Relaxed structures: P6422 TaSi2(0001) on P63/mmc Be(0001)

3 cells of TaSi2(0001) on 13 of Be(0001), with [01-10] along [7-5-20]; the film is strained by −1.2% and −1.2% in the plane and +0.7% along its normal. The learned potential PET-MAD placed the film on the substrate, for up to three pairs of terminations. DFT then relaxed up to 6 Å on each side of the interface, with the rest of the substrate held and the rest of the film rigid, and the same atoms of each slab alone.

The interface (78 Be, 36 Si and 18 Ta atoms), relaxed in r2SCAN+rVV10:
132
Lattice="-2.2614 7.8338 0 -5.6535 -5.8753 0 0 0 35.84" pbc="T T F"
Be -5.654 -4.569 6.907
Be -4.524 -2.61 6.907
Be -5.654 -0.652 6.907
Be -3.393 -0.652 6.907
Be -1.132 -0.652 6.907
Be -6.785 1.306 6.907
Be -4.524 1.306 6.907
Be -2.262 1.306 6.907
Be -5.654 3.265 6.907
Be -3.393 3.265 6.907
Be -1.132 3.265 6.907
Be -4.524 5.223 6.907
Be -2.262 5.223 6.907
Be -5.654 -3.261 8.737
Be -3.392 -3.261 8.737
Be -6.784 -1.302 8.737
Be -4.523 -1.302 8.737
Be -2.261 -1.302 8.737
Be -5.654 0.656 8.737
Be -3.392 0.656 8.737
Be -1.131 0.656 8.737
Be -6.784 2.614 8.737
Be -4.523 2.614 8.737
Be -2.261 2.614 8.737
Be -3.392 4.573 8.737
Be -2.261 6.531 8.737
Be -5.651 -4.568 10.522
Be -4.52 -2.61 10.522
Be -5.651 -0.651 10.522
Be -3.389 -0.651 10.522
Be -1.128 -0.651 10.522
Be -6.781 1.307 10.522
Be -4.52 1.307 10.522
Be -2.259 1.307 10.522
Be -5.651 3.266 10.522
Be -3.389 3.266 10.522
Be -1.128 3.266 10.522
Be -4.52 5.224 10.522
Be -2.259 5.224 10.522
Be -5.635 -3.259 12.328
Be -3.386 -3.265 12.318
Be -6.785 -1.3 12.302
Be -4.518 -1.309 12.312
Be -2.265 -1.307 12.334
Be -5.654 0.653 12.305
Be -3.388 0.663 12.328
Be -1.117 0.667 12.322
Be -6.783 2.615 12.313
Be -4.526 2.608 12.318
Be -2.253 2.621 12.289
Be -3.403 4.569 12.318
Be -2.263 6.533 12.264
Be -6.788 1.294 14.027
Be -2.275 5.2 14.039
Be -4.471 -2.599 14.098
Be -5.625 -0.647 14.102
Be -3.372 -0.628 14.146
Be -1.151 -0.625 14.066
Be -4.51 1.313 14.125
Be -2.259 1.323 14.093
Be -3.385 3.262 14.067
Be -1.08 3.266 14.101
Be -5.647 -4.559 14.178
Be -5.641 3.263 14.155
Be -4.511 5.24 14.154
Be -2.285 6.491 15.641
Be -6.782 -1.206 15.83
Be -2.186 2.643 15.787
Be -4.524 -1.255 15.915
Be -5.721 0.666 15.884
Be -4.426 2.586 15.933
Be -3.295 4.504 15.931
Be -3.39 -3.312 15.954
Be -5.624 -3.108 16.015
Be -3.379 0.682 15.999
Be -6.842 2.538 15.984
Be -2.234 -1.448 16.142
Be -1.163 0.615 16.116
Si -4.832 0.253 17.94
Ta -7.472 0.895 17.944
Si -5.605 2.878 17.944
Si -6.726 -1.818 17.996
Si -5.88 -4.283 18.066
Si -2.356 -0.335 18.12
Ta -3.01 2.241 18.087
Si -3.759 4.889 18.109
Ta -4.1 -2.343 18.16
Ta -5.795 -0.721 20.242
Si -4.004 1.279 20.243
Si -6.491 1.853 20.209
Si -1.967 3.189 20.25
Si -2.826 5.851 20.23
Si -5.115 -3.297 20.298
Si -3.088 -1.388 20.305
Ta -1.276 0.597 20.26
Ta -4.672 3.861 20.269
Si -5.46 -2.06 22.445
Si -0.93 -0.759 22.448
Si -6.138 0.644 22.434
Si -1.62 1.952 22.447
Si -4.329 2.502 22.444
Ta -2.408 4.516 22.45
Ta -4.667 -4.637 22.455
Si -2.739 -2.622 22.458
Ta -3.538 -0.05 22.457
Si -5.995 -4.244 24.658
Ta -4.103 -2.343 24.659
Si -6.729 -1.745 24.657
Si -2.207 -0.439 24.657
Si -4.865 0.326 24.658
Ta -7.495 0.921 24.659
Ta -2.973 2.227 24.659
Si -5.599 2.825 24.657
Si -3.734 4.896 24.658
Si -5.104 -3.301 26.836
Si -3.096 -1.377 26.833
Ta -5.796 -0.709 26.835
Ta -1.273 0.597 26.835
Si -3.973 1.268 26.836
Si -6.489 1.887 26.833
Si -1.966 3.192 26.833
Ta -4.665 3.861 26.835
Si -2.842 5.838 26.836
Ta -4.669 -4.629 28.949
Ta -3.538 -0.059 28.949
Ta -2.407 4.511 28.949
Si -5.399 -2.052 29.047
Si -0.876 -0.747 29.047
Si -4.268 2.518 29.047
Si -2.805 -2.63 29.05
Si -6.197 0.634 29.05
Si -1.674 1.939 29.05

The strained slab of P6422 TaSi2(0001) alone (36 Si and 18 Ta atoms), relaxed in r2SCAN+rVV10:
54
Lattice="-2.2614 7.8338 0 -5.6535 -5.8753 0 0 0 24" pbc="T T F"
Si -5.877 -4.3 6.394
Si -6.779 -1.689 6.394
Si -2.256 -0.383 6.394
Si -4.747 0.27 6.394
Si -5.648 2.881 6.394
Si -3.616 4.84 6.394
Ta -4.067 -2.342 6.622
Ta -7.459 0.922 6.622
Ta -2.936 2.228 6.622
Si -5.092 -3.311 8.68
Si -3.042 -1.371 8.68
Ta -5.764 -0.709 8.668
Ta -1.241 0.597 8.668
Si -3.961 1.259 8.68
Si -6.435 1.893 8.68
Si -1.912 3.198 8.68
Ta -4.633 3.861 8.668
Si -2.831 5.829 8.68
Ta -4.632 -4.625 10.889
Si -2.724 -2.623 10.867
Si -5.409 -2.059 10.866
Si -0.886 -0.753 10.866
Ta -3.501 -0.056 10.889
Si -6.116 0.641 10.867
Si -1.594 1.947 10.867
Si -4.279 2.511 10.866
Ta -2.371 4.514 10.889
Si -5.96 -4.242 13.095
Ta -4.068 -2.342 13.097
Si -6.694 -1.744 13.095
Si -2.171 -0.438 13.095
Si -4.829 0.327 13.095
Ta -7.46 0.922 13.097
Ta -2.937 2.228 13.097
Si -5.563 2.826 13.095
Si -3.699 4.897 13.095
Si -5.069 -3.3 15.273
Si -3.061 -1.376 15.27
Ta -5.76 -0.708 15.272
Ta -1.238 0.598 15.272
Si -3.938 1.27 15.273
Si -6.453 1.888 15.27
Si -1.93 3.193 15.27
Ta -4.63 3.862 15.272
Si -2.807 5.839 15.273
Ta -4.634 -4.628 17.386
Ta -3.503 -0.058 17.386
Ta -2.372 4.512 17.386
Si -2.769 -2.629 17.488
Si -5.364 -2.051 17.484
Si -0.841 -0.745 17.484
Si -6.161 0.635 17.488
Si -1.639 1.94 17.488
Si -4.233 2.519 17.484
